Relaxed crystal structures

NiSi3 (P21/m), relaxed in r2SCAN:
{"group": "P2_1/m", "cell": {"a": 3.809, "b": 3.772, "c": 7.785, "beta": 90.14}, "sites": [["Ni", "2e", 0.2475, 0.25, 0.1777], ["Si", "2e", 0.6822, 0.25, 0.6514], ["Si", "2e", 0.7508, 0.25, 0.0001], ["Si", "2e", 0.761, 0.25, 0.3486]]}

Ba3Ni (Cmmm), relaxed in r2SCAN:
{"group": "Cmmm", "cell": {"a": 6.408, "b": 13.885, "c": 4.437}, "sites": [["Ba", "2a", 0, 0, 0], ["Ba", "4j", 0, 0.3518, 0.5], ["Ni", "2b", 0.5, 0, 0]]}

NiAu3 (P4/mmm), relaxed in r2SCAN:
{"group": "P4/mmm", "cell": {"a": 2.933, "c": 7.307}, "sites": [["Ni", "1a", 0, 0, 0], ["Au", "1b", 0, 0, 0.5], ["Au", "2h", 0.5, 0.5, 0.2206]]}

NiPd3 (I4/mmm), relaxed in r2SCAN:
{"group": "I4/mmm", "cell": {"a": 3.829, "c": 7.647}, "sites": [["Ni", "2a", 0, 0, 0], ["Pd", "2b", 0, 0, 0.5], ["Pd", "4d", 0, 0.5, 0.25]]}

Cr3Ni (Cmmm), relaxed in r2SCAN:
{"group": "Cmmm", "cell": {"a": 3.031, "b": 4.019, "c": 8.089}, "sites": [["Cr", "2a", 0, 0, 0], ["Cr", "4l", 0, 0.5, 0.2593], ["Ni", "2d", 0, 0, 0.5]]}

Re3Ni (P63/mmc), relaxed in r2SCAN:
{"group": "P6_3/mmc", "cell": {"a": 5.372, "c": 4.342}, "sites": [["Re", "6h", 0.8336, 0.6672, 0.25], ["Ni", "2c", "1/3", "2/3", 0.25]]}
